Relaxed point defects in YSc2N3 (P-3m1)

Each is one defect in a periodic cell, named by the atoms that it adds and removes. Nearby atoms may have rearranged, and its site needn't be the most stable one. Unless it was free, the lattice is the bulk crystal's, which may come from another functional.

One interstitial S atom (N27SSc18Y9, charge -2), loosely relaxed in r2SCAN:
55
Lattice="4.9171 -2.8389 -8.0285 0 5.6778 -8.0285 4.9171 2.8389 8.0285" pbc="T T T"
S 6.52 3.749 -12.825
N 4.602 2.666 -11.865
Sc 4.883 0.941 -10.759
Sc 3.257 3.757 -10.751
Sc 6.526 3.792 -10.552
N 4.891 -0.937 -9.474
N 6.567 1.894 -9.461
N 1.634 4.702 -9.48
N 4.92 4.735 -9.457
N 8.202 4.731 -9.456
N 3.246 1.867 -9.418
Y 4.924 2.836 -8.001
Y 8.197 2.841 -7.999
Y 6.564 5.672 -7.999
N 4.879 0.971 -6.593
N 3.288 3.73 -6.598
N 6.558 3.785 -6.613
Sc 4.67 -0.787 -5.367
Sc 1.659 4.422 -5.381
Sc 3.271 1.883 -5.302
Sc 6.56 1.905 -5.246
Sc 4.943 4.717 -5.245
Sc 8.189 4.726 -5.242
N 3.224 0.029 -4.004
N 1.635 2.777 -4.003
N 4.934 2.841 -4.018
N 8.193 2.836 -4.017
N 6.559 5.667 -4.018
N 6.547 0.334 -3.877
N 3.585 5.503 -3.896
Sc 1.645 0.942 -2.715
Sc 4.935 0.975 -2.721
Sc 8.175 0.961 -2.731
Sc 3.319 3.793 -2.725
Sc 6.557 3.78 -2.723
Sc 4.924 6.585 -2.729
N 3.305 1.909 -1.467
N 6.557 1.922 -1.398
N 4.945 4.711 -1.399
Y 0.013 0.003 -0.036
Y 3.292 -0.01 -0.035
Y 1.641 2.842 -0.045
Y 4.93 2.84 -0.03
Y 8.184 2.841 -0.041
Y 6.559 5.658 -0.04
N 1.68 0.957 1.005
N 4.96 0.96 1.433
N 8.165 0.965 1.445
N 3.314 3.808 1.433
N 4.919 6.58 1.438
N 6.55 3.78 1.46
Sc 3.49 2.002 2.646
Sc 6.546 1.897 2.729
Sc 4.92 4.709 2.729
N 4.952 2.86 4.022

One interstitial S atom (N27SSc18Y9), loosely relaxed in r2SCAN:
55
Lattice="4.9171 -2.8389 -8.0285 0 5.6778 -8.0285 4.9171 2.8389 8.0285" pbc="T T T"
S 4.752 2.943 -12.114
N 6.066 2.156 -11.545
Sc 4.807 0.799 -10.689
Sc 3.07 3.905 -10.687
Sc 6.635 3.938 -10.695
N 4.885 -0.973 -9.465
N 3.238 1.882 -9.474
N 4.907 4.774 -9.475
N 8.202 4.774 -9.47
N 1.618 4.743 -9.432
N 6.602 1.868 -9.235
Y 4.907 2.848 -8.064
N 4.9 0.972 -6.605
N 3.285 3.781 -6.617
N 6.529 3.792 -6.607
Sc 4.903 -0.732 -5.398
Sc 8.001 4.644 -5.394
Sc 1.728 4.687 -5.437
Sc 3.246 1.914 -5.295
Sc 6.542 1.904 -5.297
Sc 4.882 4.753 -5.297
N 1.673 2.628 -4.068
N 3.468 5.765 -4.077
N 3.256 -0.006 -4.025
N 6.541 0.047 -4.027
N 8.145 2.835 -4.026
N 4.887 2.858 -4.024
N 6.546 5.703 -4.027
Sc 1.61 0.972 -2.76
Sc 3.187 3.836 -2.751
Sc 4.879 6.635 -2.757
Sc 4.879 0.988 -2.738
Sc 8.171 0.96 -2.739
Sc 6.497 3.798 -2.737
N 3.26 1.912 -1.469
N 6.525 1.912 -1.467
N 4.892 4.742 -1.47
Y 3.268 0.033 -0.015
Y 6.521 0.035 -0.011
Y 9.804 0.016 0.025
Y 1.647 2.847 0.001
Y 4.886 2.861 -0.018
Y 8.144 2.853 -0.009
Y 3.276 5.673 0.001
Y 6.521 5.671 -0.012
N 1.635 0.957 1.442
N 4.91 0.972 1.41
N 8.143 0.977 1.413
N 6.531 3.783 1.411
N 4.91 6.623 1.446
N 3.283 3.789 1.458
Sc 3.304 1.91 2.717
Sc 6.543 1.906 2.711
Sc 4.922 4.706 2.724
N 4.898 2.851 4.012

One interstitial S atom (N27SSc18Y9, charge +2), loosely relaxed in r2SCAN:
55
Lattice="4.9171 -2.8389 -8.0285 0 5.6778 -8.0285 4.9171 2.8389 8.0285" pbc="T T T"
Y 4.921 2.844 -15.976
S 5.392 3.092 -12.946
N 4.619 2.683 -11.624
Sc 4.913 0.803 -10.697
Sc 3.146 3.845 -10.681
Sc 6.626 3.815 -10.7
N 6.595 1.892 -9.485
N 4.929 4.74 -9.499
N 8.175 4.72 -9.472
N 4.9 -0.979 -9.448
N 3.221 1.872 -9.425
N 1.594 4.741 -9.447
Y 4.927 2.84 -8.104
N 4.909 1.048 -6.651
N 3.378 3.726 -6.658
N 6.578 3.797 -6.561
Sc 4.754 -0.497 -5.349
Sc 3.273 1.883 -5.284
Sc 6.575 1.93 -5.29
Sc 1.992 4.367 -5.34
Sc 4.968 4.73 -5.287
Sc 8.06 4.669 -5.287
N 3.232 0.044 -3.999
N 6.525 0.028 -4.024
N 1.656 2.784 -3.99
N 4.923 2.838 -4.013
N 8.184 2.823 -4.005
N 3.298 5.629 -4.014
N 6.531 5.673 -4.007
Sc 1.619 0.931 -2.706
Sc 8.185 0.923 -2.719
Sc 4.915 0.98 -2.691
Sc 3.315 3.762 -2.683
Sc 6.536 3.771 -2.703
Sc 4.896 6.63 -2.724
N 3.29 1.892 -1.439
N 6.543 1.888 -1.44
N 4.913 4.722 -1.432
Y 3.293 0.001 -0.005
Y 6.548 0.017 0.008
Y 1.647 2.849 -0.003
Y 4.907 2.832 0.031
Y 8.161 2.843 -0.027
Y 6.542 5.647 -0.019
Y 3.289 5.666 0.007
N 1.728 0.985 1.341
N 4.918 0.941 1.458
N 8.15 0.991 1.455
N 3.274 3.792 1.461
N 6.541 3.783 1.469
N 4.934 6.59 1.479
Sc 3.24 1.87 2.72
Sc 6.497 1.903 2.736
Sc 4.897 4.685 2.738
N 4.894 2.825 4.039

One interstitial S atom (N27SSc18Y9, charge +1, atomic moments summing to 0.8 μB), loosely relaxed in r2SCAN:
55
Lattice="4.9171 -2.8389 -8.0285 0 5.6778 -8.0285 4.9171 2.8389 8.0285" pbc="T T T"
Y 4.899 2.85 -16.013
S 4.788 2.918 -12.083
N 6.067 2.171 -11.368
Sc 4.762 0.734 -10.711
Sc 3.073 3.903 -10.681
Sc 6.665 4.023 -10.716
N 4.885 -0.977 -9.465
N 3.249 1.885 -9.483
N 1.617 4.747 -9.45
N 4.91 4.764 -9.482
N 8.206 4.776 -9.467
N 6.6 1.867 -9.303
Y 4.888 2.859 -8.069
N 4.902 0.972 -6.614
N 3.269 3.79 -6.609
N 6.529 3.789 -6.616
Sc 4.895 -0.73 -5.389
Sc 7.998 4.644 -5.386
Sc 1.747 4.676 -5.385
Sc 3.241 1.909 -5.299
Sc 6.537 1.904 -5.314
Sc 4.884 4.758 -5.3
N 1.655 2.651 -4.083
N 3.446 5.765 -4.09
N 3.26 0.001 -4.031
N 6.545 0.063 -4.036
N 8.137 2.822 -4.037
N 4.884 2.861 -4.026
N 6.545 5.692 -4.032
Sc 1.61 0.966 -2.764
Sc 3.212 3.819 -2.766
Sc 4.887 6.64 -2.763
Sc 4.873 1.002 -2.739
Sc 8.169 0.963 -2.743
Sc 6.484 3.798 -2.735
N 3.254 1.911 -1.472
N 6.53 1.909 -1.468
N 4.889 4.746 -1.473
Y 3.265 0.034 -0.011
Y 6.52 0.04 -0.003
Y 1.638 2.826 0.006
Y 4.889 2.856 -0.023
Y 8.14 2.851 -0.004
Y 3.289 5.688 0.007
Y 6.52 5.675 -0.01
N 1.642 0.948 1.446
N 4.912 0.973 1.405
N 8.166 0.967 1.439
N 3.263 3.796 1.423
N 6.532 3.782 1.406
N 4.918 6.622 1.446
Sc 3.306 1.905 2.708
Sc 6.54 1.904 2.717
Sc 4.921 4.704 2.711
N 4.898 2.851 4.001

One interstitial P atom (N27PSc18Y9, charge -1), loosely relaxed in r2SCAN:
55
Lattice="4.9171 -2.8389 -8.0285 0 5.6778 -8.0285 4.9171 2.8389 8.0285" pbc="T T T"
Y 4.914 2.837 -16.039
P 4.924 2.835 -12.177
Sc 4.921 0.768 -10.772
Sc 3.135 3.866 -10.762
Sc 6.714 3.867 -10.77
N 4.933 2.831 -10.543
N 4.916 -0.976 -9.48
N 1.607 4.749 -9.485
N 8.221 4.746 -9.484
N 3.058 1.777 -9.389
N 6.776 1.764 -9.383
N 4.905 4.982 -9.388
Y 4.922 2.841 -8.253
N 4.921 0.977 -6.652
N 6.533 3.766 -6.65
N 3.318 3.761 -6.643
Sc 4.908 -0.753 -5.404
Sc 1.789 4.642 -5.426
Sc 8.025 4.642 -5.403
Sc 3.291 1.908 -5.325
Sc 6.549 1.894 -5.32
Sc 4.908 4.717 -5.324
N 3.261 0.034 -4.05
N 6.583 0.042 -4.055
N 1.665 2.797 -4.05
N 4.911 2.843 -4.075
N 8.169 2.797 -4.055
N 3.329 5.678 -4.051
N 6.517 5.673 -4.05
Sc 1.642 0.942 -2.771
Sc 8.198 0.947 -2.767
Sc 4.925 6.625 -2.767
Sc 4.917 0.962 -2.723
Sc 3.293 3.776 -2.723
Sc 6.538 3.773 -2.718
N 3.284 1.89 -1.479
N 6.553 1.892 -1.483
N 4.922 4.727 -1.479
Y 3.286 0.027 -0.028
Y 6.552 0.02 -0.03
Y 1.669 2.832 -0.028
Y 4.915 2.84 -0.02
Y 8.171 2.833 -0.033
Y 3.297 5.66 -0.028
Y 6.538 5.656 -0.029
N 1.64 0.942 1.416
N 4.916 0.972 1.438
N 8.161 0.968 1.408
N 3.304 3.773 1.444
N 6.53 3.774 1.441
N 4.922 6.619 1.415
Sc 3.29 1.897 2.693
Sc 6.548 1.896 2.687
Sc 4.919 4.716 2.698
N 4.916 2.839 4.004

One interstitial P atom (N27PSc18Y9, charge +1), loosely relaxed in r2SCAN:
55
Lattice="4.9171 -2.8389 -8.0285 0 5.6778 -8.0285 4.9171 2.8389 8.0285" pbc="T T T"
Y 4.91 2.85 -16.009
P 4.931 2.838 -11.925
N 6.221 2.102 -10.976
Sc 4.712 0.693 -10.712
Sc 3.089 3.894 -10.703
Sc 6.671 4.111 -10.719
N 4.877 -0.993 -9.468
N 3.22 1.858 -9.466
N 6.434 1.93 -9.55
N 1.618 4.748 -9.46
N 4.925 4.8 -9.464
N 8.213 4.788 -9.466
Y 6.536 -0.007 -8.049
Y 4.851 2.878 -8.039
Y 8.194 2.859 -8.047
N 4.905 0.975 -6.628
N 3.249 3.804 -6.635
N 6.533 3.785 -6.63
Sc 4.926 -0.787 -5.367
Sc 8.064 4.645 -5.363
Sc 3.235 1.876 -5.306
Sc 6.532 1.905 -5.319
Sc 1.78 4.654 -5.302
Sc 4.914 4.775 -5.307
N 1.647 2.67 -4.119
N 3.436 5.763 -4.13
N 3.254 0.012 -4.035
N 6.552 0.092 -4.05
N 8.122 2.801 -4.049
N 4.879 2.86 -4.039
N 6.535 5.695 -4.032
Sc 1.609 0.959 -2.778
Sc 3.251 3.799 -2.809
Sc 4.891 6.645 -2.778
Sc 4.872 1.01 -2.738
Sc 8.172 0.966 -2.749
Sc 6.486 3.795 -2.74
N 3.242 1.933 -1.492
N 6.524 1.915 -1.465
N 4.862 4.748 -1.492
Y 3.256 0.038 -0.015
Y 6.526 0.048 0.01
Y 8.14 2.841 0.005
Y 4.877 2.861 -0.033
Y 6.513 5.684 -0.013
N 1.653 0.997 1.403
N 4.919 0.982 1.403
N 3.239 3.812 1.377
N 6.53 3.77 1.401
N 4.878 6.591 1.403
N 8.2 0.949 1.478
Sc 3.293 1.911 2.685
Sc 6.543 1.903 2.715
Sc 4.912 4.711 2.684
N 4.893 2.856 3.991

One interstitial P atom (N27PSc18Y9, charge +3), loosely relaxed in r2SCAN:
55
Lattice="4.9171 -2.8389 -8.0285 0 5.6778 -8.0285 4.9171 2.8389 8.0285" pbc="T T T"
P 4.892 2.834 -14.017
N 4.904 2.834 -12.344
Sc 4.913 0.907 -10.771
Sc 3.252 3.797 -10.763
Sc 6.592 3.808 -10.763
N 4.919 -0.882 -9.553
N 1.689 4.712 -9.567
N 3.289 1.89 -9.487
N 6.575 1.89 -9.475
N 4.928 4.736 -9.483
N 8.135 4.702 -9.531
Y 3.285 0.022 -8.054
Y 4.913 2.846 -8.082
Y 6.545 0.012 -8.046
Y 1.656 2.848 -8.045
Y 8.188 2.845 -8.046
Y 3.275 5.662 -8.04
Y 6.554 5.668 -8.037
N 4.921 0.969 -6.578
N 3.311 3.759 -6.573
N 6.532 3.773 -6.59
Sc 3.287 1.896 -5.289
Sc 6.544 1.9 -5.305
Sc 4.916 4.713 -5.294
Sc 4.91 -0.558 -5.155
Sc 1.969 4.537 -5.181
Sc 7.846 4.545 -5.14
N 3.275 0.042 -4.013
N 6.57 0.027 -4.015
N 1.666 2.832 -4.009
N 4.923 2.844 -3.967
N 8.181 2.808 -4.005
N 3.301 5.674 -4.014
N 6.508 5.665 -3.995
Sc 1.697 0.965 -2.784
Sc 8.136 0.984 -2.781
Sc 4.932 6.559 -2.784
Sc 3.317 3.757 -2.657
Sc 6.499 3.759 -2.66
Sc 4.914 1 -2.645
N 3.261 1.877 -1.403
N 6.563 1.889 -1.417
N 4.921 4.753 -1.4
Y 4.917 2.839 0.049
N 1.356 0.789 1.499
N 8.444 0.786 1.507
N 4.926 0.939 1.469
N 3.27 3.807 1.461
N 6.561 3.786 1.463
N 4.92 6.936 1.491
Sc 3.32 1.908 2.767
Sc 6.519 1.912 2.772
Sc 4.915 4.671 2.768
N 4.907 2.84 3.958
Y 4.931 2.836 7.548

One interstitial P atom (N27PSc18Y9, charge +5), loosely relaxed in r2SCAN:
55
Lattice="4.9171 -2.8389 -8.0285 0 5.6778 -8.0285 4.9171 2.8389 8.0285" pbc="T T T"
P 4.916 2.839 -13.973
N 4.918 2.838 -12.303
Sc 4.916 0.906 -10.729
Sc 3.246 3.802 -10.727
Sc 6.592 3.805 -10.726
N 4.918 -0.887 -9.512
N 3.278 1.893 -9.45
N 1.696 4.698 -9.505
N 8.148 4.701 -9.515
N 6.558 1.892 -9.444
N 4.917 4.729 -9.445
Y 3.294 0.009 -7.996
Y 6.544 0.006 -8.003
Y 1.656 2.842 -8.003
Y 4.917 2.835 -8.046
Y 8.186 2.847 -8
Y 3.283 5.662 -8.006
Y 6.56 5.663 -7.995
N 4.916 0.974 -6.537
N 3.3 3.771 -6.536
N 6.532 3.772 -6.537
Sc 3.296 1.9 -5.271
Sc 6.544 1.899 -5.272
Sc 4.917 4.713 -5.269
Sc 4.917 -0.554 -5.12
Sc 1.974 4.535 -5.129
Sc 7.858 4.536 -5.114
N 3.263 0.026 -3.975
N 6.569 0.03 -3.968
N 1.66 2.814 -3.97
N 8.177 2.81 -3.973
N 3.308 5.671 -3.968
N 6.526 5.679 -3.977
N 4.918 2.838 -3.936
Sc 1.709 0.992 -2.759
Sc 4.911 6.54 -2.757
Sc 8.12 0.987 -2.748
Sc 4.919 1.004 -2.616
Sc 3.33 3.754 -2.622
Sc 6.502 3.754 -2.614
N 3.266 1.883 -1.372
N 6.569 1.886 -1.376
N 4.919 4.745 -1.375
Y 4.917 2.839 0.099
N 1.368 0.795 1.546
N 8.471 0.788 1.528
N 4.916 0.935 1.487
N 3.267 3.79 1.488
N 6.561 3.789 1.489
N 4.918 6.937 1.537
Sc 3.315 1.91 2.803
Sc 6.511 1.918 2.813
Sc 4.918 4.684 2.806
N 4.918 2.839 4.001
Y 4.924 2.837 7.569

One interstitial P atom (N27PSc18Y9, atomic moments summing to 0.7 μB), loosely relaxed in r2SCAN:
55
Lattice="4.9171 -2.8389 -8.0285 0 5.6778 -8.0285 4.9171 2.8389 8.0285" pbc="T T T"
Y 4.918 2.84 -16.024
P 4.92 2.835 -12.16
Sc 4.876 0.727 -10.77
Sc 6.734 3.93 -10.784
Sc 3.107 3.877 -10.749
N 5.042 2.794 -10.545
N 4.91 -0.981 -9.485
N 1.62 4.741 -9.492
N 8.222 4.754 -9.48
N 3.078 1.784 -9.408
N 6.751 1.772 -9.389
N 4.905 4.956 -9.406
Y 4.921 2.834 -8.247
N 6.523 3.771 -6.654
N 4.91 0.981 -6.645
N 3.309 3.765 -6.641
Sc 4.923 -0.746 -5.417
Sc 1.808 4.637 -5.428
Sc 8.018 4.624 -5.413
Sc 3.291 1.904 -5.326
Sc 6.548 1.897 -5.328
Sc 4.913 4.716 -5.325
N 6.577 0.055 -4.06
N 4.907 2.842 -4.074
N 8.164 2.794 -4.055
N 3.314 5.678 -4.051
N 3.262 0.016 -4.038
N 1.649 2.814 -4.044
N 6.528 5.683 -4.041
Sc 1.641 0.946 -2.766
Sc 8.197 0.943 -2.769
Sc 4.915 6.623 -2.766
Sc 4.91 0.969 -2.723
Sc 3.287 3.776 -2.736
Sc 6.533 3.776 -2.725
N 3.276 1.895 -1.474
N 6.552 1.894 -1.482
N 4.913 4.731 -1.479
Y 3.289 0.025 -0.027
Y 6.542 0.032 -0.027
Y 1.662 2.831 -0.025
Y 4.92 2.838 -0.027
Y 8.165 2.833 -0.025
Y 3.297 5.655 -0.026
Y 6.537 5.653 -0.026
N 1.647 0.95 1.421
N 4.916 0.971 1.441
N 8.179 0.953 1.428
N 3.299 3.771 1.433
N 6.538 3.774 1.441
N 4.916 6.614 1.419
Sc 3.301 1.904 2.693
Sc 6.549 1.898 2.691
Sc 4.919 4.712 2.688
N 4.918 2.839 4.005

One interstitial P atom (N27PSc18Y9, charge +2, atomic moments summing to 0.7 μB), loosely relaxed in r2SCAN:
55
Lattice="4.9171 -2.8389 -8.0285 0 5.6778 -8.0285 4.9171 2.8389 8.0285" pbc="T T T"
P 4.883 2.85 -14.011
N 4.896 2.847 -12.345
Sc 4.915 0.899 -10.761
Sc 3.255 3.795 -10.765
Sc 6.595 3.81 -10.76
N 1.687 4.711 -9.566
N 4.924 -0.885 -9.546
N 3.285 1.886 -9.49
N 6.57 1.889 -9.48
N 4.927 4.738 -9.488
N 8.14 4.696 -9.535
Y 3.289 0.024 -8.055
Y 4.916 2.841 -8.075
Y 6.544 0.016 -8.04
Y 1.658 2.849 -8.045
Y 8.185 2.845 -8.038
Y 3.276 5.66 -8.042
Y 6.548 5.663 -8.045
N 4.915 0.975 -6.593
N 3.311 3.764 -6.572
N 6.528 3.773 -6.596
Sc 3.287 1.897 -5.288
Sc 6.542 1.899 -5.293
Sc 4.918 4.715 -5.294
Sc 4.917 -0.552 -5.158
Sc 1.965 4.541 -5.18
Sc 7.854 4.53 -5.149
N 3.275 0.044 -4.007
N 6.578 0.02 -4.006
N 1.668 2.833 -4.012
N 4.922 2.842 -3.965
N 8.187 2.805 -4.005
N 3.299 5.664 -4.015
N 6.515 5.667 -4.001
Sc 1.693 0.961 -2.79
Sc 8.138 0.98 -2.787
Sc 4.933 6.563 -2.791
Sc 4.914 1 -2.654
Sc 3.316 3.759 -2.652
Sc 6.504 3.758 -2.66
N 3.263 1.88 -1.406
N 6.562 1.889 -1.411
N 4.922 4.751 -1.404
Y 4.915 2.843 0.051
N 1.36 0.788 1.499
N 8.442 0.8 1.505
N 4.927 0.938 1.467
N 3.264 3.791 1.466
N 6.564 3.778 1.464
N 4.907 6.94 1.499
Sc 3.316 1.916 2.763
Sc 6.522 1.913 2.773
Sc 4.914 4.674 2.763
N 4.914 2.84 3.965
Y 4.925 2.835 7.553

One interstitial P atom (N27PSc18Y9, charge +4, atomic moments summing to 0.7 μB), loosely relaxed in r2SCAN:
55
Lattice="4.9171 -2.8389 -8.0285 0 5.6778 -8.0285 4.9171 2.8389 8.0285" pbc="T T T"
P 4.905 2.839 -14.012
N 4.912 2.839 -12.342
Sc 4.916 0.907 -10.769
Sc 3.25 3.8 -10.761
Sc 6.591 3.806 -10.765
N 4.916 -0.883 -9.55
N 1.69 4.706 -9.556
N 3.284 1.89 -9.484
N 6.565 1.89 -9.478
N 4.923 4.733 -9.483
N 8.139 4.702 -9.54
Y 4.917 2.843 -8.081
Y 3.291 0.012 -8.041
Y 6.542 0.01 -8.045
Y 1.655 2.848 -8.044
Y 8.184 2.847 -8.042
Y 3.278 5.661 -8.043
Y 6.556 5.666 -8.034
N 4.918 0.972 -6.576
N 3.307 3.766 -6.573
N 6.534 3.773 -6.579
Sc 3.29 1.898 -5.296
Sc 6.543 1.899 -5.305
Sc 4.917 4.713 -5.298
Sc 4.909 -0.556 -5.155
Sc 1.971 4.536 -5.173
Sc 7.851 4.542 -5.144
N 3.269 0.038 -4.011
N 6.569 0.028 -4.01
N 1.661 2.821 -4.009
N 4.918 2.841 -3.969
N 8.18 2.809 -4.008
N 3.304 5.674 -4.011
N 6.516 5.672 -4.004
Sc 1.701 0.974 -2.788
Sc 8.127 0.985 -2.784
Sc 4.922 6.552 -2.787
Sc 4.913 1.002 -2.65
Sc 3.319 3.758 -2.66
Sc 6.501 3.759 -2.658
N 3.263 1.882 -1.406
N 6.565 1.888 -1.416
N 4.919 4.748 -1.405
Y 4.915 2.839 0.057
N 1.364 0.79 1.502
N 8.457 0.79 1.502
N 4.919 0.938 1.461
N 3.263 3.797 1.455
N 6.561 3.787 1.456
N 4.915 6.938 1.498
Sc 3.319 1.912 2.768
Sc 6.515 1.916 2.773
Sc 4.917 4.676 2.768
N 4.913 2.84 3.961
Y 4.928 2.837 7.541

One interstitial C atom (CN27Sc18Y9, charge +2), loosely relaxed in r2SCAN:
55
Lattice="4.9171 -2.8389 -8.0285 0 5.6778 -8.0285 4.9171 2.8389 8.0285" pbc="T T T"
Y 4.923 2.847 -16.024
C 4.477 2.586 -12.408
N 5.368 3.083 -11.803
Sc 4.926 0.817 -10.734
Sc 3.166 3.859 -10.736
Sc 6.808 3.94 -10.667
N 3.28 1.897 -9.552
N 4.926 -0.928 -9.52
N 6.572 1.887 -9.504
N 1.658 4.726 -9.519
N 4.925 4.745 -9.512
N 8.272 4.771 -9.459
Y 4.906 2.829 -8.13
N 6.464 3.737 -6.697
N 4.905 0.928 -6.613
N 3.26 3.788 -6.614
Sc 7.895 4.559 -5.482
Sc 4.923 -0.808 -5.386
Sc 1.763 4.665 -5.389
Sc 3.27 1.889 -5.327
Sc 6.525 1.852 -5.339
Sc 4.867 4.726 -5.33
N 3.286 -0.016 -4.053
N 4.902 2.83 -4.057
N 8.165 2.821 -4.07
N 6.53 5.662 -4.069
N 6.583 0.024 -4.04
N 1.634 2.856 -4.048
N 3.307 5.69 -4.04
Sc 1.643 0.948 -2.773
Sc 4.919 0.956 -2.761
Sc 8.222 0.981 -2.765
Sc 3.291 3.784 -2.763
Sc 6.539 3.779 -2.767
Sc 4.955 6.63 -2.771
N 3.28 1.892 -1.485
N 6.56 1.896 -1.483
N 4.926 4.737 -1.48
Y 3.282 0.025 -0.041
Y 6.539 0.032 -0.038
Y 1.664 2.84 -0.041
Y 4.917 2.843 -0.037
Y 8.171 2.839 -0.033
Y 3.286 5.642 -0.045
Y 6.546 5.653 -0.034
N 4.909 0.947 1.406
N 1.639 0.951 1.439
N 8.178 0.953 1.4
N 3.277 3.782 1.412
N 6.558 3.789 1.408
N 4.913 6.617 1.413
Sc 3.295 1.901 2.693
Sc 6.545 1.891 2.695
Sc 4.912 4.729 2.694
N 4.934 2.848 3.984

One interstitial C atom (CN27Sc18Y9, charge +4), loosely relaxed in r2SCAN:
55
Lattice="4.9171 -2.8389 -8.0285 0 5.6778 -8.0285 4.9171 2.8389 8.0285" pbc="T T T"
N 5.337 2.946 -12.281
Sc 4.94 0.886 -10.716
Sc 3.211 3.854 -10.711
Sc 6.559 3.93 -10.615
N 3.317 1.93 -9.546
N 1.64 4.726 -9.476
N 8.215 4.747 -9.459
N 4.896 4.753 -9.455
N 4.948 -0.938 -9.445
N 6.554 1.867 -9.45
Y 4.928 2.828 -8.052
Y 3.276 0.012 -8.038
Y 6.56 0.027 -8.014
Y 3.294 5.671 -8.003
Y 9.812 5.674 -7.988
N 4.924 0.947 -6.564
N 3.301 3.739 -6.615
N 6.555 3.827 -6.555
Sc 1.644 4.155 -5.443
Sc 4.81 -0.774 -5.279
Sc 3.316 1.824 -5.291
Sc 6.558 1.917 -5.267
Sc 4.954 4.703 -5.346
Sc 8.162 4.712 -5.335
C 1.633 6.156 -4.876
N 2.845 5.797 -4.235
N 3.285 -0.01 -4.002
N 6.556 0.11 -3.952
N 1.644 2.74 -3.977
N 4.881 2.89 -4.012
N 8.233 2.886 -4.019
N 6.561 5.709 -4.015
Sc 6.557 3.814 -2.778
Sc 1.636 0.953 -2.696
Sc 4.937 0.994 -2.708
Sc 8.172 0.996 -2.7
Sc 3.258 3.721 -2.699
Sc 4.97 6.691 -2.69
N 4.885 4.761 -1.51
N 3.258 1.899 -1.407
N 6.559 1.923 -1.434
Y 6.554 5.605 -0.084
Y 6.562 0.044 0.04
Y 4.924 2.852 -0.015
Y 3.279 5.666 -0.019
N 8.208 0.965 1.449
N 6.558 3.79 1.442
N 4.903 6.583 1.402
N 4.902 0.959 1.455
N 3.267 3.786 1.466
N 1.639 0.88 1.804
Sc 6.557 1.892 2.739
Sc 3.397 2.051 2.737
Sc 4.88 4.66 2.737
N 4.916 2.829 4.03

One interstitial C atom (CN27Sc18Y9, atomic moments summing to 1.4 μB), loosely relaxed in r2SCAN:
55
Lattice="4.9171 -2.8389 -8.0285 0 5.6778 -8.0285 4.9171 2.8389 8.0285" pbc="T T T"
Y 4.91 2.842 -16.03
N 5.556 2.456 -12.06
C 4.5 3.094 -11.889
Sc 4.898 0.882 -10.721
Sc 6.592 3.83 -10.727
Sc 3.066 3.912 -10.699
N 4.908 -0.939 -9.476
N 8.181 4.733 -9.477
N 3.247 1.877 -9.446
N 6.565 1.887 -9.441
N 1.583 4.763 -9.427
N 4.912 4.767 -9.441
Y 4.92 2.838 -8.068
N 4.917 0.932 -6.577
N 3.336 3.751 -6.638
N 6.571 3.793 -6.576
Sc 1.835 4.614 -5.449
Sc 4.897 -0.862 -5.325
Sc 3.283 1.866 -5.289
Sc 6.559 1.891 -5.293
Sc 4.942 4.74 -5.288
Sc 8.119 4.713 -5.322
N 6.548 0 -4.017
N 3.23 0.052 -4.009
N 1.686 2.763 -4.04
N 4.926 2.833 -4.016
N 8.191 2.847 -4.015
N 3.367 5.674 -4.039
N 6.491 5.693 -4.01
Sc 8.187 0.947 -2.742
Sc 1.62 0.983 -2.749
Sc 4.912 0.954 -2.73
Sc 3.282 3.783 -2.745
Sc 6.549 3.784 -2.731
Sc 4.876 6.62 -2.748
N 6.55 1.897 -1.453
N 3.276 1.904 -1.446
N 4.905 4.727 -1.447
Y 3.291 0.024 -0.021
Y 6.546 0.013 0
Y 1.649 2.839 -0.002
Y 4.911 2.843 -0.004
Y 8.18 2.841 0
Y 3.284 5.671 0
Y 6.543 5.654 -0.023
N 1.647 0.937 1.442
N 4.915 0.964 1.439
N 8.177 0.956 1.436
N 3.273 3.788 1.445
N 6.541 3.775 1.437
N 4.933 6.618 1.439
Sc 3.279 1.883 2.727
Sc 6.532 1.907 2.724
Sc 4.926 4.734 2.725
N 4.896 2.85 4.012

One interstitial C atom (CN27Sc18Y9, charge -2), loosely relaxed in r2SCAN:
55
Lattice="4.9171 -2.8389 -8.0285 0 5.6778 -8.0285 4.9171 2.8389 8.0285" pbc="T T T"
C 4.799 2.909 -12.026
N 5.92 2.256 -11.652
Sc 3.206 3.829 -10.777
Sc 4.797 0.877 -10.723
Sc 6.552 3.922 -10.725
N 4.892 -0.969 -9.462
N 1.63 4.733 -9.454
N 4.915 4.785 -9.451
N 8.201 4.766 -9.463
N 3.234 1.869 -9.445
N 6.585 1.873 -9.287
Y 6.543 0.002 -8.018
Y 4.911 2.844 -8.036
Y 8.185 2.849 -8.019
N 4.897 0.942 -6.586
N 3.293 3.771 -6.622
N 6.552 3.805 -6.586
Sc 1.677 4.714 -5.447
Sc 4.893 -0.892 -5.316
Sc 3.258 1.897 -5.294
Sc 6.545 1.898 -5.291
Sc 4.905 4.748 -5.294
Sc 8.136 4.729 -5.315
N 1.662 2.657 -4.069
N 3.448 5.744 -4.075
N 3.249 0 -4.027
N 6.548 0.053 -4.023
N 8.141 2.819 -4.02
N 4.896 2.855 -4.026
N 6.539 5.701 -4.026
Sc 1.621 0.964 -2.757
Sc 3.149 3.86 -2.766
Sc 4.892 6.631 -2.76
Sc 4.878 0.984 -2.738
Sc 8.165 0.962 -2.746
Sc 6.51 3.795 -2.737
N 3.258 1.914 -1.473
N 6.522 1.911 -1.461
N 4.884 4.744 -1.477
Y 3.265 0.004 -0.031
Y 6.535 0.02 0.001
Y 9.815 0.013 -0.005
Y 8.163 2.843 -0.003
Y 4.889 2.861 -0.023
Y 6.541 5.684 -0.033
N 1.643 0.959 1.436
N 4.908 0.975 1.416
N 8.142 0.973 1.424
N 3.276 3.785 1.445
N 6.528 3.777 1.422
N 4.907 6.613 1.442
Sc 3.298 1.894 2.724
Sc 6.543 1.901 2.711
Sc 4.929 4.719 2.719
N 4.896 2.851 4.009
